Relaxed structures from a DFT study of GaAs (F-43m); in tension along [211]

They can include metastable forms, forms that only their symmetry keeps from distorting, and reference structures, such as a clean host or a free molecule. Many lattices were held, and may come from another functional.

The crystal (GaAs), relaxed in r2SCAN with its tensile strain held at 1% and its other strains free:
{"group": "Cm", "cell": {"a": 6.953, "b": 3.997, "c": 4.013, "beta": 124.72}, "sites": [["As", "2a", 0.2503, 0.5, 0.2511], ["Ga", "2a", 0.4997, 0.5, 0.9989]]}

The crystal (GaAs), relaxed in r2SCAN with its tensile strain held at 2.5% and its other strains free:
{"group": "Cm", "cell": {"a": 6.96, "b": 3.983, "c": 4.014, "beta": 123.84}, "sites": [["As", "2a", 0.2504, 0.5, 0.2525], ["Ga", "2a", 0.4996, 0.5, 0.9975]]}

The crystal (GaAs), relaxed in r2SCAN with its tensile strain held at 5% and its other strains free:
{"group": "Cm", "cell": {"a": 6.973, "b": 3.962, "c": 4.024, "beta": 122.45}, "sites": [["As", "2a", 0.2506, 0.5, 0.2545], ["Ga", "2a", 0.4994, 0.5, 0.9955]]}

The crystal (GaAs), relaxed in r2SCAN with its tensile strain held at 7.5% and its other strains free:
{"group": "Cm", "cell": {"a": 6.989, "b": 3.945, "c": 4.032, "beta": 121.05}, "sites": [["As", "2a", 0.2505, 0.5, 0.2559], ["Ga", "2a", 0.4995, 0.5, 0.9941]]}

The crystal (GaAs), relaxed in r2SCAN with its tensile strain held at 10% and its other strains free:
{"group": "Cm", "cell": {"a": 6.997, "b": 3.934, "c": 4.046, "beta": 119.68}, "sites": [["As", "2a", 0.25, 0.5, 0.2563], ["Ga", "2a", 0, 0, 0.9937]]}

The crystal (GaAs), relaxed in r2SCAN with its tensile strain held at 12.5% and its other strains free:
{"group": "Cm", "cell": {"a": 7.002, "b": 3.922, "c": 4.066, "beta": 118.38}, "sites": [["As", "2a", 0.2494, 0.5, 0.2565], ["Ga", "2a", 0.0006, 0, 0.9935]]}

The crystal (GaAs), relaxed in r2SCAN with its tensile strain held at 15% and its other strains free:
{"group": "Cm", "cell": {"a": 7.011, "b": 3.915, "c": 4.079, "beta": 117.0}, "sites": [["As", "2a", 0.2481, 0.5, 0.2552], ["Ga", "2a", 0.0019, 0, 0.9948]]}

The crystal (GaAs), relaxed in r2SCAN with its tensile strain held at 20% and its other strains free:
{"group": "Cm", "cell": {"a": 7.008, "b": 3.905, "c": 4.14, "beta": 114.56}, "sites": [["As", "2a", 0.2442, 0.5, 0.2485], ["Ga", "2a", 0.0058, 0, 0.0015]]}

The crystal (GaAs), relaxed in r2SCAN with its tensile strain held at 17.5% and its other strains free:
{"group": "Cm", "cell": {"a": 7.01, "b": 3.91, "c": 4.112, "beta": 115.81}, "sites": [["As", "2a", 0.2464, 0.5, 0.2524], ["Ga", "2a", 0.0036, 0, 0.9976]]}

The crystal (GaAs), relaxed in r2SCAN with its tensile strain held at 22.5% and its other strains free:
{"group": "Cm", "cell": {"a": 6.994, "b": 3.919, "c": 4.213, "beta": 113.8}, "sites": [["As", "2a", 0.2404, 0.5, 0.2388], ["Ga", "2a", 0.0096, 0, 0.0112]]}

The crystal (GaAs), relaxed in PBEsol with its tensile strain held at 1% and its other strains free:
{"group": "Cm", "cell": {"a": 6.94, "b": 3.992, "c": 4.004, "beta": 124.68}, "sites": [["As", "2a", 0.2501, 0.5, 0.2511], ["Ga", "2a", 0.4999, 0.5, 0.9989]]}

The crystal (GaAs), relaxed in PBEsol with its tensile strain held at 2.5% and its other strains free:
{"group": "Cm", "cell": {"a": 6.951, "b": 3.976, "c": 4.008, "beta": 123.84}, "sites": [["As", "2a", 0.2504, 0.5, 0.2527], ["Ga", "2a", 0.4996, 0.5, 0.9973]]}

The crystal (GaAs), relaxed in PBEsol with its tensile strain held at 5% and its other strains free:
{"group": "Cm", "cell": {"a": 6.967, "b": 3.953, "c": 4.013, "beta": 122.42}, "sites": [["As", "2a", 0.2506, 0.5, 0.2547], ["Ga", "2a", 0.4994, 0.5, 0.9953]]}

The crystal (GaAs), relaxed in PBEsol with its tensile strain held at 7.5% and its other strains free:
{"group": "Cm", "cell": {"a": 6.977, "b": 3.935, "c": 4.024, "beta": 121.03}, "sites": [["As", "2a", 0.2506, 0.5, 0.2565], ["Ga", "2a", 0.4994, 0.5, 0.9935]]}

The crystal (GaAs), relaxed in PBEsol with its tensile strain held at 10% and its other strains free:
{"group": "Cm", "cell": {"a": 6.983, "b": 3.922, "c": 4.034, "beta": 119.61}, "sites": [["As", "2a", 0.2502, 0.5, 0.2574], ["Ga", "2a", 0.4998, 0.5, 0.9926]]}

The crystal (GaAs), relaxed in PBEsol with its tensile strain held at 12.5% and its other strains free:
{"group": "Cm", "cell": {"a": 6.99, "b": 3.908, "c": 4.045, "beta": 118.21}, "sites": [["As", "2a", 0.2497, 0.5, 0.2581], ["Ga", "2a", 0.0003, 0, 0.9919]]}

The crystal (GaAs), relaxed in PBEsol with its tensile strain held at 15% and its other strains free:
{"group": "Cm", "cell": {"a": 6.999, "b": 3.897, "c": 4.058, "beta": 116.83}, "sites": [["As", "2a", 0.2488, 0.5, 0.258], ["Ga", "2a", 0.0012, 0, 0.992]]}

The crystal (GaAs), relaxed in PBEsol with its tensile strain held at 17.5% and its other strains free:
{"group": "Cm", "cell": {"a": 7.003, "b": 3.887, "c": 4.077, "beta": 115.49}, "sites": [["As", "2a", 0.2476, 0.5, 0.257], ["Ga", "2a", 0.0024, 0, 0.993]]}

The crystal (GaAs), relaxed in PBEsol with its tensile strain held at 22.5% and its other strains free:
{"group": "Cm", "cell": {"a": 7.003, "b": 3.884, "c": 4.145, "beta": 113.14}, "sites": [["As", "2a", 0.2427, 0.5, 0.2475], ["Ga", "2a", 0.0073, 0, 0.0025]]}

The crystal (GaAs), relaxed in PBEsol with its tensile strain held at 21.25% and its other strains free:
{"group": "Cm", "cell": {"a": 7.003, "b": 3.879, "c": 4.116, "beta": 113.58}, "sites": [["As", "2a", 0.2445, 0.5, 0.2522], ["Ga", "2a", 0.0055, 0, 0.9978]]}

The crystal (GaAs), relaxed in PBEsol with its tensile strain held at 20% and its other strains free:
{"group": "Cm", "cell": {"a": 7.003, "b": 3.882, "c": 4.106, "beta": 114.25}, "sites": [["As", "2a", 0.2454, 0.5, 0.2533], ["Ga", "2a", 0.0046, 0, 0.9967]]}

The crystal (GaAs), relaxed in PBEsol with its tensile strain held at 18.75% and its other strains free:
{"group": "Cm", "cell": {"a": 7.005, "b": 3.884, "c": 4.092, "beta": 114.88}, "sites": [["As", "2a", 0.2465, 0.5, 0.255], ["Ga", "2a", 0.0035, 0, 0.995]]}

The crystal (GaAs), relaxed in RPBE with its tensile strain held at 1% and its other strains free:
{"group": "Cm", "cell": {"a": 7.116, "b": 4.094, "c": 4.109, "beta": 124.71}, "sites": [["As", "2a", 0.2502, 0.5, 0.251], ["Ga", "2a", 0.4998, 0.5, 0.999]]}

The crystal (GaAs), relaxed in RPBE with its tensile strain held at 2.5% and its other strains free:
{"group": "Cm", "cell": {"a": 7.126, "b": 4.081, "c": 4.115, "beta": 123.89}, "sites": [["As", "2a", 0.2504, 0.5, 0.2523], ["Ga", "2a", 0.4996, 0.5, 0.9977]]}

The crystal (GaAs), relaxed in RPBE with its tensile strain held at 5% and its other strains free:
{"group": "Cm", "cell": {"a": 7.143, "b": 4.062, "c": 4.125, "beta": 122.51}, "sites": [["As", "2a", 0.2504, 0.5, 0.2537], ["Ga", "2a", 0.4996, 0.5, 0.9963]]}

The crystal (GaAs), relaxed in RPBE with its tensile strain held at 7.5% and its other strains free:
{"group": "Cm", "cell": {"a": 7.156, "b": 4.045, "c": 4.136, "beta": 121.14}, "sites": [["As", "2a", 0.2503, 0.5, 0.2549], ["Ga", "2a", 0.4997, 0.5, 0.9951]]}

The crystal (GaAs), relaxed in RPBE with its tensile strain held at 10% and its other strains free:
{"group": "Cm", "cell": {"a": 7.165, "b": 4.034, "c": 4.156, "beta": 119.83}, "sites": [["As", "2a", 0.2498, 0.5, 0.2552], ["Ga", "2a", 0.0002, 0, 0.9948]]}

The crystal (GaAs), relaxed in RPBE with its tensile strain held at 12.5% and its other strains free:
{"group": "Cm", "cell": {"a": 7.181, "b": 4.022, "c": 4.176, "beta": 118.55}, "sites": [["As", "2a", 0.2491, 0.5, 0.2546], ["Ga", "2a", 0.0009, 0, 0.9954]]}

The crystal (GaAs), relaxed in RPBE with its tensile strain held at 15% and its other strains free:
{"group": "Cm", "cell": {"a": 7.179, "b": 4.02, "c": 4.201, "beta": 117.27}, "sites": [["As", "2a", 0.2478, 0.5, 0.253], ["Ga", "2a", 0.0022, 0, 0.997]]}

The crystal (GaAs), relaxed in RPBE with its tensile strain held at 17.5% and its other strains free:
{"group": "Cm", "cell": {"a": 7.174, "b": 4.016, "c": 4.241, "beta": 116.14}, "sites": [["As", "2a", 0.2456, 0.5, 0.2489], ["Ga", "2a", 0.0044, 0, 0.0011]]}

The crystal (GaAs), relaxed in RPBE with its tensile strain held at 20% and its other strains free:
{"group": "Cm", "cell": {"a": 7.161, "b": 4.019, "c": 4.303, "beta": 115.24}, "sites": [["As", "2a", 0.2426, 0.5, 0.2416], ["Ga", "2a", 0.0074, 0, 0.0084]]}

The crystal (GaAs), relaxed in RPBE with its tensile strain held at 18.75% and its other strains free:
{"group": "Cm", "cell": {"a": 7.169, "b": 4.016, "c": 4.269, "beta": 115.66}, "sites": [["As", "2a", 0.2442, 0.5, 0.2457], ["Ga", "2a", 0.0058, 0, 0.0043]]}

The crystal (GaAs), relaxed in RPBE with its tensile strain held at 16.31% and its other strains free:
{"group": "Cm", "cell": {"a": 7.176, "b": 4.018, "c": 4.224, "beta": 116.7}, "sites": [["As", "2a", 0.2466, 0.5, 0.2506], ["Ga", "2a", 0.0034, 0, 0.9994]]}
